Relaxed surfaces of S5Mg2Al2 (P-3m1)

Miller indices refer to the conventional cell with roughly a = 3.7 Å, c = 15.4 Å. A slab's termination, or an adsorbate's site, needn't be the most stable one. Unless it was free, the lattice is the bulk crystal's, which may come from another functional.

A (0001) slab (2 Al, 2 Mg and 5 S atoms), relaxed in r2SCAN:
9
Lattice="3.6933 0 0 -1.8467 3.1985 0 0 0 26.2931" pbc="T T F"
S 1.847 1.066 7.16
Al 0 2.132 8.109
S 0 2.132 10.267
Mg 1.847 1.066 11.635
S 0 0 13.147
Mg 0 2.132 14.658
S 1.847 1.066 16.026
Al 1.847 1.066 18.184
S 0 2.132 19.133
